Relaxed structures: amorphous SiO2/HfO2 with an oxide layer of 75% Nb and 25% Sm

Each slab has the added oxide between SiO2 below and HfO2 above. Learned potentials melted, quenched and relaxed it. DFT then relaxed only its middle, for up to 12 steps.

A slab (Hf24Nb6O114Si24Sm2), relaxed in r2SCAN:
170
Lattice="10.5 0 0 0 10.5 0 0 0 30" pbc="T T F"
O 8.393 4.509 5.302
O 8.244 7.063 5.292
O 7.973 9.884 5.377
O 0.347 5.81 5.514
O 7.394 2.097 5.645
O 5.726 4.216 5.777
O 3.001 4.612 5.806
Si 9.213 5.822 5.829
O 9.852 1.128 5.981
Si 7.237 3.66 6.081
Si 8.273 8.459 6.134
Si 8.248 0.815 6.153
O 0.649 3.451 6.224
Si 1.443 4.853 6.317
O 4.195 2.248 6.414
Si 4.308 3.884 6.501
O 9.821 8.393 6.571
Si 0.405 1.994 6.861
O 1.873 1.411 7.111
O 1.326 9.439 7.381
Si 3.43 1.327 7.501
O 9.158 5.789 7.456
O 7.431 8.527 7.549
O 3.8 10.243 7.606
O 7.784 0.582 7.707
O 7.485 3.846 7.694
O 1.698 5.361 7.847
Si 0.031 8.687 7.973
O 4.382 4.26 8.105
O 3.086 7.684 8.168
Si 2.68 9.255 8.228
O 10.147 2.132 8.256
Si 8.338 4.94 8.552
Si 7.905 9.722 8.588
Si 1.965 6.646 8.787
O 0.535 7.417 8.844
O 9.495 9.501 8.917
O 3.798 1.893 8.973
Si 4.003 3.429 9.453
O 9.335 4.154 9.544
Si 9.843 2.66 9.731
O 7.591 5.832 9.669
O 2.296 9.55 9.804
O 6.902 9.736 9.823
O 2.612 3.9 10.092
O 2.583 6.435 10.269
O 8.847 1.591 10.441
O 5.109 3.603 10.594
O 0.496 2.742 10.839
Si 1.56 9.383 11.242
Si 7.628 6.138 11.281
O 7.631 7.725 11.346
O 0.308 10.421 11.296
Si 1.712 3.646 11.408
Si 6.989 9.192 11.354
Si 9.383 0.638 11.626
O 1.005 7.885 11.618
Si 1.902 6.546 11.736
O 6.299 5.481 11.911
O 1.193 5.114 11.962
O 8.175 10.138 11.975
Si 5.489 4.094 12.088
O 5.627 9.211 12.145
O 8.777 5.655 12.358
O 2.526 9.796 12.454
O 2.373 2.805 12.562
O 6.214 2.846 12.781
O 2.947 6.794 13.02
O 9.651 1.251 13.113
O 4.293 4.574 13.079
Sm 1.583 1.1 13.581
Sm 4.253 8.958 13.77
O 9.174 8.717 13.851
O 6.881 0.398 14.063
Si 3.639 5.655 14.059
Nb 8.782 5.373 14.284
Nb 8.802 10.302 14.377
Nb 6.614 2.181 14.575
O 7.641 4.021 14.562
O 3.378 0.343 14.74
O 10.443 4.764 14.934
O 4.703 6.552 14.927
O 2.546 4.939 14.986
O 0.075 0.154 15.313
O 8.11 6.626 15.42
O 1.29 2.601 15.547
O 5.141 2.062 15.615
Si 1.283 4.23 15.725
O 7.952 1.799 15.874
O 10.449 7.525 15.899
O 4.932 9.097 16.076
O 8.107 9.669 16.159
Hf 4.173 0.426 16.547
O 2.91 7.397 16.573
Hf 0.931 1.079 16.88
Nb 4.857 7.184 16.894
Nb 1.281 8.193 16.92
Hf 8.613 7.938 16.986
O 2.212 9.949 16.963
O 1.258 4.59 17.298
O 6.691 7.346 17.503
Hf 7.808 0.704 17.564
O 2.948 1.836 17.568
O 9.659 1.568 17.769
O 10.254 9.147 17.89
O 5.803 0.872 17.994
O 4.59 5.712 17.988
O 1.05 7.078 18.473
O 4.689 8.351 18.701
O 7.749 9.437 18.666
O 1.112 1.033 18.964
O 8.739 7.113 19.062
Hf 1.297 5.159 19.216
O 2.985 3.865 19.431
O 9.873 4.1 19.352
O 7.837 1.604 19.533
Nb 2.658 1.965 19.474
O 6.841 5.103 19.554
Hf 6.742 8.004 19.592
Hf 9.863 1.889 19.762
Hf 10.377 8.361 19.778
O 3.839 0.64 19.887
Hf 4.794 4.926 19.942
Hf 5.933 1.072 20.032
O 2.889 6.25 20.185
Hf 8.603 5.349 20.31
Hf 3.589 8.083 20.339
O 9.978 10.364 20.408
O 5.4 2.967 20.52
O 1.721 8.783 20.482
O 0.133 6.297 20.644
O 5.313 6.796 20.663
O 1.068 2.642 20.771
O 6.039 9.695 20.881
O 7.657 7.224 21.557
O 9.892 8.339 21.914
O 9.283 4.263 22.008
O 4.229 4.735 22.197
O 6.86 1.354 22.306
O 9.567 1.458 22.334
O 6.758 4.801 22.316
O 4.297 8.205 22.321
Hf 0.154 10.265 22.271
O 4.247 1.356 22.357
O 1.475 4.828 22.54
Hf 0.806 6.824 22.522
Hf 5.737 3.082 22.692
Hf 5.843 6.615 22.723
Hf 0.405 3.026 22.799
O 1.547 1.169 22.864
Hf 5.644 10.295 23.035
O 1.569 8.773 23.07
Hf 8.418 8.037 23.394
O 6.442 8.564 23.524
Hf 8.329 4.729 23.718
O 9.722 6.461 23.73
Hf 3.023 4.831 23.842
O 9.157 9.937 23.833
Hf 8.197 1.415 23.871
Hf 3.122 1.552 24.003
Hf 3.263 8.178 23.979
O 4.37 3.152 24.233
O 7.091 3.168 24.201
O 4.448 6.444 24.241
O 7.292 6.403 24.22
O 1.994 6.587 24.284
O 9.566 3.085 24.352
O 1.892 3.161 24.405
O 3.824 10.133 24.428
O 6.581 0.472 24.61

A slab (Hf24Nb6O114Si24Sm2), relaxed in r2SCAN:
170
Lattice="10.5 0 0 0 10.5 0 0 0 30" pbc="T T F"
O 4.413 2.258 5.406
O 3.94 5.146 5.456
O 2.058 3.404 5.595
O 4.41 7.723 5.71
O 5.436 10.142 5.797
O 2.868 0.084 5.866
Si 3.628 3.621 5.94
O 1.858 6.798 5.865
O 9.622 7.086 5.914
O 0.536 1.276 6.103
O 7.02 7.79 6.072
Si 4.308 0.776 6.154
Si 3.434 6.524 6.192
O 0.703 9.109 6.284
O 10.113 3.799 6.435
Si 5.616 8.594 6.361
Si 0.883 2.815 6.524
O 7.891 5.193 6.544
Si 0.564 7.515 6.542
Si 1.424 10.497 6.603
Si 8.194 6.815 6.665
Si 8.693 3.921 7.209
O 8.135 2.381 7.256
O 3.928 3.719 7.529
O 4.317 1.161 7.746
O 3.536 6.479 7.802
O 1.507 2.741 8.04
O 5.439 8.671 7.978
O 0.491 7.145 8.138
O 1.609 0.13 8.225
O 8.406 7.182 8.246
O 6.822 0.281 8.274
Si 7.302 1.797 8.54
Si 4.563 2.6 8.483
O 6.127 2.892 8.581
O 8.848 4.271 8.769
Si 1.221 1.483 9.027
Si 6.03 9.64 9.128
Si 9.74 7.282 9.184
Si 3.481 6.311 9.439
O 10.3 0.85 9.657
O 5.065 6.154 9.7
O 9.715 8.741 9.842
O 4.039 2.787 9.965
O 2.66 4.987 10.018
O 7.831 1.887 10.092
O 5.193 0.046 10.16
Si 8.906 5.007 10.197
O 10.067 6.119 10.243
O 6.504 8.377 10.194
O 2.967 7.612 10.337
O 1.651 2.273 10.362
O 7.592 5.911 10.357
Si 2.727 3.461 10.619
Si 6.261 6.783 10.572
Si 10.359 10.013 10.608
O 1.463 9.775 10.86
O 9.203 3.857 11.27
Si 8.002 2.767 11.46
Si 2.516 8.675 11.51
Si 5.111 0.069 11.783
O 6.739 3.757 11.762
O 9.513 10.113 11.999
O 5.864 6.303 12.098
O 3.798 9.641 12.102
O 4.825 1.589 12.212
O 2.755 3.323 12.23
O 6.512 10.155 12.524
O 8.277 1.86 12.73
Si 6.146 4.844 12.794
O 1.862 8.3 12.904
Si 3.934 2.614 13.09
O 4.792 3.996 13.338
Nb 8.202 0.028 13.383
Sm 2.036 10.214 14.093
O 3.465 1.701 14.343
O 6.682 5.131 14.276
O 8.232 8.99 14.491
O 10.374 0.534 14.555
O 4.189 6.611 14.817
O 7.566 0.958 15.038
Nb 4.928 4.949 15.319
O 3.38 3.944 15.739
O 2.923 9.078 15.711
O 5.712 2.976 15.812
Nb 10.372 1.079 16.34
O 5.891 8.28 16.319
Nb 7.76 8.403 16.307
O 1.825 1.138 16.353
O 8.537 6.844 16.445
Nb 3.837 7.662 16.402
Hf 3.751 2.107 16.54
Nb 7.023 1.904 16.577
O 9.117 2.481 16.566
O 5.475 0.745 16.843
O 9.28 10.06 16.798
O 5.48 5.574 16.918
O 2.574 6.54 17.038
Sm 9.18 4.728 17.908
O 7.079 3.352 18.07
O 3.958 3.372 18.208
O 0.743 3.559 18.193
O 3.882 8.786 18.295
O 7.513 8.857 18.321
O 7.449 0.883 18.433
O 0.316 0.914 18.485
O 3.7 0.853 18.498
O 0.384 6.118 18.529
O 0.42 8.916 18.619
Hf 2.096 5.049 18.674
O 7.398 5.943 18.712
Hf 5.601 10.117 18.705
Hf 5.697 4.874 18.864
O 3.975 5.92 18.935
Hf 2.098 10.038 18.927
Hf 9.193 10.055 18.948
O 9.126 3.39 19.84
Hf 0.443 2.429 19.926
Hf 3.861 2.294 20.019
Hf 7.439 2.292 19.996
Hf 0.335 7.413 20.075
Hf 7.472 7.383 20.082
Hf 3.957 7.505 20.117
O 5.689 8.639 20.1
O 2.221 3.493 20.213
O 5.613 0.83 20.344
O 5.659 3.373 20.272
O 2.266 8.693 20.338
O 9.095 8.671 20.353
O 2.077 0.915 20.458
O 9.098 0.923 20.491
O 2.057 6.169 20.48
O 5.727 6.158 20.585
O 9.181 6.207 20.578
O 0.395 2.066 22.166
O 3.897 2.063 22.164
O 7.397 2.063 22.164
O 0.396 7.316 22.174
O 3.895 7.314 22.168
O 7.401 7.313 22.171
O 0.398 4.79 22.366
O 3.897 4.79 22.365
O 7.4 4.788 22.364
O 0.398 10.039 22.363
O 3.899 10.038 22.361
O 7.402 10.037 22.363
Hf 2.148 0.653 22.649
Hf 5.651 0.651 22.648
Hf 9.149 0.653 22.65
Hf 2.148 5.904 22.657
Hf 5.649 5.902 22.655
Hf 9.148 5.904 22.658
Hf 3.897 3.314 23.75
Hf 0.397 3.316 23.752
Hf 7.398 3.314 23.75
Hf 0.398 8.569 23.756
Hf 3.899 8.567 23.753
Hf 7.4 8.566 23.754
O 2.15 2.022 24.12
O 5.648 2.022 24.118
O 9.145 2.021 24.123
O 2.154 7.273 24.128
O 5.646 7.274 24.123
O 9.146 7.271 24.132
O 2.147 4.462 24.18
O 5.648 4.462 24.178
O 9.148 4.462 24.18
O 2.148 9.715 24.176
O 5.65 9.715 24.175
O 9.151 9.713 24.179

A slab (Hf24Nb6O114Si24Sm2), relaxed in r2SCAN:
170
Lattice="10.5 0 0 0 10.5 0 0 0 30" pbc="T T F"
O 0.461 9.756 5.345
O 0.655 1.933 5.45
O 9.621 7.134 5.54
O 3.019 0.403 5.777
O 9.746 4.379 5.844
Si 1.363 0.512 5.954
Si 9.87 8.713 6.038
O 8.379 9.39 6.028
Si 10.28 2.947 6.435
Si 9.252 5.818 6.487
O 5.738 10.232 6.457
Si 4.124 10.233 6.835
O 7.651 5.815 6.893
O 3.642 8.702 6.895
O 8.962 2.128 6.973
O 4.944 6.432 6.971
Si 7.14 9.61 7.085
O 2.16 6.698 7.434
O 0.056 8.493 7.491
O 1.25 0.537 7.57
Si 3.674 7.267 7.606
Si 6.43 6.566 7.685
O 6.796 8.162 7.749
O 0.745 3.134 7.75
O 10.139 5.967 7.844
Si 0.728 7.141 8.086
O 7.773 0.113 8.198
O 4.055 0.388 8.328
Si 8.644 1.46 8.425
Si 0.999 1.764 8.607
O 10.073 1.239 9.191
O 6.143 5.999 9.207
O 3.961 7.389 9.201
O 7.96 2.54 9.408
O 2.269 1.791 9.555
O 0.874 7.588 9.655
Si 3.265 0.525 9.782
Si 4.919 6.488 10.136
O 2.398 9.707 10.186
O 4.182 5.217 10.782
Si 1.286 8.677 10.802
Si 7.882 2.308 11.014
O 4.136 0.945 11.098
O 6.315 2.23 11.209
O 5.436 7.492 11.251
O 8.52 0.87 11.44
O 2.265 3.55 11.415
O 0.062 9.55 11.495
O 0.485 1.614 11.639
O 8.468 3.543 11.884
Si 3.506 4.39 11.983
O 1.896 7.721 11.983
Si 9.95 0.449 12.083
Si 5.074 1.831 12.098
Si 1.306 2.731 12.429
O 7.693 8.297 12.542
O 4.517 3.28 12.618
Si 6.094 7.924 12.619
O 9.032 5.97 12.827
O 0.327 3.924 12.934
Si 9.259 4.354 13.038
O 3.071 5.317 13.233
O 5.13 9.051 13.213
O 5.571 1.073 13.439
O 2.142 1.942 13.578
O 6.43 6.588 13.584
Si 8.083 7.058 13.574
O 9.746 0.622 13.704
Nb 1.829 7.005 13.756
Si 5.374 10.224 14.315
O 0.678 8.316 14.362
O 8.921 4.078 14.571
O 3.329 7.544 14.55
O 0.721 5.729 14.99
O 8.537 7.578 15.022
Sm 4.545 5.202 15.132
O 6.628 9.662 15.193
O 3.995 10.485 15.179
Si 9.691 1.119 15.262
Nb 2.666 1.524 15.421
O 0.386 2.27 15.513
O 8.343 1.833 15.836
O 3.504 3.02 15.768
O 6.305 4.053 15.889
Nb 10.463 4.263 15.893
O 9.905 10.285 16.143
O 5.826 7.015 16.21
Hf 10.324 8.368 16.196
Nb 6.982 8.313 16.63
O 3.245 5.982 16.656
Sm 3.611 8.328 16.748
O 2.04 0.698 16.954
Nb 7.192 2.912 16.953
O 9.088 4.702 17.119
O 1.44 7.896 17.188
O 5.861 1.711 17.306
O 1.183 4.321 17.304
O 8.777 7.789 17.422
O 5.651 9.286 17.506
Hf 2.158 5.758 18.342
O 6.938 4.462 18.588
O 8.003 2.113 18.702
O 3.529 9.776 18.686
O 3.872 4.563 18.762
Hf 8.771 5.953 18.782
O 3.832 7.148 18.832
O 6.961 7.129 18.806
O 0.026 9.763 18.808
Hf 5.287 0.428 18.851
O 0.159 1.794 18.932
O 7.456 10.1 18.907
O 3.641 1.741 18.959
O 0.191 6.524 18.972
Hf 1.896 0.566 19.051
Hf 5.403 5.76 19.282
Nb 9.094 0.479 19.385
O 1.832 4.335 20.069
O 9.078 4.37 20.14
Hf 3.665 3.224 20.273
Hf 7.243 3.188 20.297
Hf 0.264 8.217 20.294
Hf 0.248 3.207 20.373
Hf 3.615 8.466 20.359
Hf 7.187 8.527 20.365
O 5.415 9.57 20.437
O 5.702 1.776 20.527
O 1.864 9.599 20.512
O 5.49 4.332 20.707
O 8.855 7.118 20.664
O 1.941 1.856 20.811
O 1.991 7.11 20.784
O 9.01 9.644 20.782
O 8.973 1.799 20.882
O 5.469 7.074 20.857
O 3.721 2.97 22.447
O 7.223 2.971 22.448
O 0.226 8.221 22.444
O 3.724 8.22 22.445
O 7.226 8.221 22.444
O 0.224 2.968 22.45
O 0.223 0.442 22.644
O 3.723 0.443 22.64
O 7.225 0.445 22.642
O 0.221 5.693 22.644
O 3.724 5.693 22.643
O 7.221 5.693 22.642
Hf 1.973 1.557 22.932
Hf 5.474 1.557 22.929
Hf 8.975 1.558 22.933
Hf 1.972 6.807 22.928
Hf 5.473 6.808 22.929
Hf 8.971 6.807 22.93
Hf 0.222 4.221 24.034
Hf 3.723 4.22 24.032
Hf 7.221 4.221 24.032
Hf 0.223 9.468 24.031
Hf 3.723 9.471 24.03
Hf 7.224 9.471 24.03
O 1.973 2.925 24.405
O 5.472 2.924 24.402
O 8.974 2.926 24.405
O 1.972 8.175 24.399
O 5.475 8.176 24.4
O 8.973 8.176 24.401
O 1.974 0.116 24.457
O 5.473 0.117 24.454
O 8.973 0.117 24.459
O 1.973 5.366 24.455
O 5.473 5.367 24.457
O 8.969 5.366 24.458

A slab (Hf24Nb6O114Si24Sm2), relaxed in r2SCAN:
170
Lattice="10.5 0 0 0 10.5 0 0 0 30" pbc="T T F"
O 3.448 8.718 5.289
O 0.634 7.739 5.444
O 6.03 9.548 5.419
O 8.596 8.468 5.777
O 4.009 0.845 5.885
Si 2.166 7.961 6.015
Si 4.506 9.771 6
O 7.993 0.663 6.05
O 9.42 3.087 6.169
O 2.666 6.396 6.241
Si 7.485 9.611 6.191
O 9.349 5.873 6.26
Si 9.773 7.464 6.333
O 10.472 0.589 6.435
O 3.148 3.468 6.353
Si 9.185 1.55 6.728
Si 3.411 1.947 6.948
Si 2.521 4.906 6.949
Si 9.834 4.478 6.974
O 0.948 4.583 7.123
O 1.863 9.152 7.129
Si 1.078 0.036 7.49
O 2.069 1.305 7.606
O 4.611 9.432 7.598
O 7.209 9.273 7.754
O 10.144 7.732 7.91
O 4.399 2.02 8.245
O 8.902 1.745 8.329
O 3.348 5.159 8.306
O 9.188 4.302 8.463
Si 5.838 8.989 8.552
O 0.243 10.16 8.83
O 5.655 7.423 8.941
Si 10.243 8.667 9.218
Si 8.959 2.986 9.418
O 5.724 9.909 9.847
Si 4.279 2.003 9.87
Si 3.106 4.851 9.883
O 8.826 8.717 10.012
O 0.873 8.08 10.224
O 3.44 0.667 10.325
O 3.446 3.328 10.286
O 7.714 3.626 10.29
O 1.603 5.264 10.316
Si 4.793 7.261 10.342
O 3.705 8.49 10.434
O 9.985 2.514 10.643
O 4.165 5.826 10.595
O 5.7 1.9 10.696
Si 4.366 9.926 10.803
O 9.503 5.454 11.031
O 7.754 0.081 11.524
Si 8.189 4.592 11.523
Si 0.55 5.38 11.538
O 5.674 7.609 11.626
Si 8.629 9.22 11.552
Si 6.365 0.894 11.829
Si 0.907 8.371 11.82
O 10.141 9.355 12.141
O 7.086 5.553 12.151
O 5.132 10.354 12.189
Si 10.102 2.848 12.278
O 0.73 4.022 12.42
O 0.747 6.765 12.421
O 8.013 8.065 12.5
O 2.174 8.853 12.625
O 8.721 3.605 12.694
Si 6.765 7.058 12.652
O 6.862 1.789 13.098
O 10.339 1.655 13.322
O 3.106 5.101 13.481
O 6.196 7.112 14.142
Sm 2.316 7.276 14.217
O 4.719 1.33 14.465
Si 10.47 1.044 14.839
Nb 6.327 2.146 14.863
O 5.374 3.813 14.925
O 4.142 9.157 14.938
O 1.383 0.294 14.963
Nb 3.57 4.398 15.051
O 9.279 10.414 15.086
Hf 3.261 0.52 15.446
O 2.753 2.671 15.418
O 4.105 6.389 15.515
Nb 5.302 7.93 15.657
O 1.863 5.275 15.902
O 6.772 0.703 16.02
O 10.308 2.142 16.031
O 7.562 3.171 16.155
O 1.88 7.994 16.253
O 6.967 8.559 16.271
Nb 8.222 9.97 16.573
Sm 1.413 3.38 17.134
O 3.819 0.718 17.315
O 9.867 4.415 17.323
Hf 2.682 6.602 17.272
O 3.748 4.536 17.378
O 4.508 7.846 17.445
Nb 8.78 3.026 17.51
O 9.299 8.779 17.555
O 8.704 0.901 17.872
O 1.123 6.484 18.79
O 2.808 2.513 18.864
O 0.235 2.374 19.044
Nb 4.073 1.094 19.147
O 5.948 6.075 19.136
O 6.205 9.504 19.062
O 5.414 2.535 19.181
O 7.917 3.462 19.173
Hf 4.542 4.512 19.166
O 3.511 6.328 19.23
Hf 10.114 7.829 19.171
O 0.873 9.643 19.184
O 3.637 9.684 19.362
Hf 9.926 0.549 19.54
Hf 4.804 8.005 19.46
O 8.851 6.483 19.875
O 8.982 9.245 20.181
Hf 6.9 2.534 20.638
Hf 1.644 2.73 20.627
O 3.152 4.307 20.629
O 8.296 1.101 20.662
Hf 2.022 6.146 20.682
Hf 7.171 6.087 20.664
Hf 7.179 9.813 20.711
O 3.028 1.041 20.799
Hf 2.133 9.57 20.761
O 3.296 7.888 21.031
O 5.772 0.856 21.131
O 6.07 4.371 21.139
O 0.702 7.833 21.102
O 6.199 7.869 21.114
O 0.578 0.895 21.21
O 0.695 4.46 21.176
O 7.073 2.641 22.824
O 1.823 2.651 22.823
O 1.826 6.139 22.818
O 7.075 6.143 22.821
O 1.825 9.642 22.822
O 7.076 9.637 22.823
O 4.548 2.64 23.017
O 9.796 2.645 23.014
O 4.55 6.14 23.014
O 9.799 6.143 23.011
O 4.55 9.639 23.014
O 9.801 9.645 23.016
Hf 0.414 0.896 23.307
Hf 5.664 0.89 23.307
Hf 0.416 4.394 23.304
Hf 5.665 4.391 23.306
Hf 0.416 7.891 23.302
Hf 5.668 7.889 23.307
Hf 3.079 2.642 24.405
Hf 8.33 2.642 24.407
Hf 3.08 6.139 24.402
Hf 8.333 6.14 24.404
Hf 3.081 9.639 24.404
Hf 8.331 9.64 24.405
O 1.787 0.897 24.776
O 4.227 0.888 24.829
O 7.037 0.891 24.777
O 9.477 0.893 24.832
O 1.788 4.397 24.78
O 4.23 4.39 24.83
O 7.039 4.394 24.777
O 9.48 4.392 24.83
O 1.789 7.891 24.774
O 4.229 7.889 24.831
O 7.04 7.892 24.78
O 9.481 7.89 24.826

A slab (Hf24Nb6O114Si24Sm2), relaxed in r2SCAN:
170
Lattice="10.5 0 0 0 10.5 0 0 0 30" pbc="T T F"
O 0.962 0.732 5.442
O 6.463 9.793 5.388
O 8.982 10.395 5.449
O 8.366 7.775 5.626
O 3.79 0.089 5.67
O 9.45 2.54 5.69
O 7.145 3.904 5.769
Si 9.97 1.032 6.05
O 9.337 5.275 5.999
Si 7.912 9.303 5.967
O 4.889 5.607 6.072
O 4.597 8.189 6.117
Si 5.062 9.721 6.226
Si 2.286 0.317 6.306
O 4.737 3.018 6.312
Si 8.681 3.822 6.337
Si 5.747 4.28 6.504
Si 9.066 6.73 6.681
Si 4.341 6.861 6.977
O 0.046 7.358 7.011
O 1.889 9.407 7.018
O 2.49 1.681 7.179
O 2.732 6.909 7.323
Si 3.699 2.698 7.502
Si 1.471 7.931 7.575
O 7.829 9.237 7.601
O 9.979 0.842 7.665
O 5.452 10.163 7.766
O 8.011 6.479 7.941
O 8.748 3.639 7.957
O 3.157 4.156 8.042
O 6.177 4.528 8.055
O 5.326 6.929 8.287
O 4.516 2.015 8.721
O 0.675 4.201 8.681
Si 6.609 5.971 8.662
Si 6.807 9.943 8.656
O 7.754 0.683 9.171
Si 9.39 0.82 9.174
Si 9.724 3.709 9.226
O 1.214 8.138 9.164
Si 2.165 4.118 9.354
O 9.766 2.231 9.885
O 6.237 9.254 9.992
O 10.122 10.13 9.969
O 2.589 2.741 10.194
O 6.822 5.939 10.25
Si 4.063 1.99 10.252
O 9.17 4.767 10.309
O 2.231 5.363 10.388
Si 0.515 8.863 10.431
O 4.247 0.479 10.788
O 5.089 2.862 11.144
Si 5.161 9.663 11.142
Si 7.933 5.264 11.211
O 10.005 7.843 11.184
O 4.128 8.485 11.412
O 1.64 9.248 11.508
O 7.295 4.031 12
Si 1.938 5.577 11.98
Si 6.128 3.005 12.355
O 0.373 5.665 12.398
O 8.364 6.283 12.398
Si 2.821 8.527 12.389
O 2.555 6.928 12.545
Si 9.859 6.934 12.51
O 6.013 9.82 12.496
O 2.592 4.269 12.674
O 6.89 1.694 12.872
Si 6.872 0.198 13.508
O 5.275 3.71 13.555
O 2.953 9.234 13.794
O 8.306 10.049 13.8
O 9.997 7.75 13.907
O 3.147 1.605 14.056
Nb 3.335 3.346 14.135
O 0.396 0.119 14.409
O 6.089 0.316 14.956
O 4.684 6.873 15.043
Nb 9.794 9.366 14.977
Sm 6.116 5.183 15.128
O 1.956 3.895 15.336
Sm 2.35 10.401 15.529
O 4.398 3.64 15.881
O 8.131 4.385 15.851
O 8.365 9.839 16.358
O 0.309 9.087 16.604
Nb 4.073 7.159 16.749
O 3.105 8.669 16.724
Nb 6.752 10.489 16.699
Nb 2.841 3.785 17.025
O 2.14 2.013 17.136
O 6.782 2 17.11
O 9.778 2.27 17.147
O 2.833 5.736 17.069
O 5.682 5.798 17.19
O 5.732 9.001 17.164
Nb 8.294 3.308 17.268
O 1.787 0.074 18.662
Hf 0.698 1.777 18.685
O 4.241 3.606 18.699
O 1.535 3.922 18.683
O 9.341 4.318 18.664
O 7.008 0.188 18.783
O 6.911 3.818 18.824
O 9.654 7.263 18.845
O 9.792 0.231 18.851
O 4.529 0.352 18.946
O 1.642 7.244 18.861
O 4.395 7.331 18.898
Hf 0.479 8.967 18.875
O 6.902 7.339 19.021
Hf 5.737 2.025 19.189
Hf 0.454 5.644 19.228
Hf 5.824 5.633 19.189
Hf 5.774 9.028 19.3
Hf 3.058 0.225 20.336
O 2 2 20.347
Hf 8.483 0.303 20.362
Hf 3.053 3.765 20.404
Hf 8.37 3.817 20.439
Hf 3.009 7.297 20.408
Hf 8.377 7.356 20.407
O 7.236 2.024 20.54
O 1.935 9.027 20.563
O 9.779 2.158 20.663
O 1.947 5.504 20.66
O 7.274 5.535 20.673
O 7.255 9.127 20.715
O 4.487 5.467 20.77
O 9.784 9.037 20.77
O 4.53 2.162 20.854
O 9.801 5.538 20.875
O 4.457 9.027 20.86
O 3.379 0.307 22.505
O 8.632 0.313 22.491
O 3.38 3.797 22.512
O 8.633 3.809 22.491
O 3.382 7.295 22.505
O 8.635 7.307 22.489
O 0.657 0.309 22.701
O 5.903 0.309 22.689
O 0.658 3.807 22.704
O 5.905 3.807 22.695
O 0.66 7.31 22.696
O 5.906 7.305 22.685
Hf 4.785 2.057 22.991
Hf 10.042 2.059 22.983
Hf 4.788 5.555 22.99
Hf 10.043 5.559 22.979
Hf 4.789 9.056 22.982
Hf 10.044 9.059 22.98
Hf 2.125 0.305 24.092
Hf 7.373 0.31 24.074
Hf 2.123 3.804 24.096
Hf 7.377 3.81 24.076
Hf 2.125 7.304 24.09
Hf 7.376 7.309 24.071
O 8.664 2.063 24.448
O 8.665 5.563 24.443
O 8.664 9.06 24.441
O 3.416 2.05 24.469
O 0.973 2.057 24.52
O 6.224 2.059 24.51
O 0.972 5.559 24.516
O 3.415 5.554 24.464
O 6.225 5.562 24.51
O 0.974 9.057 24.517
O 3.416 9.051 24.453
O 6.225 9.059 24.504
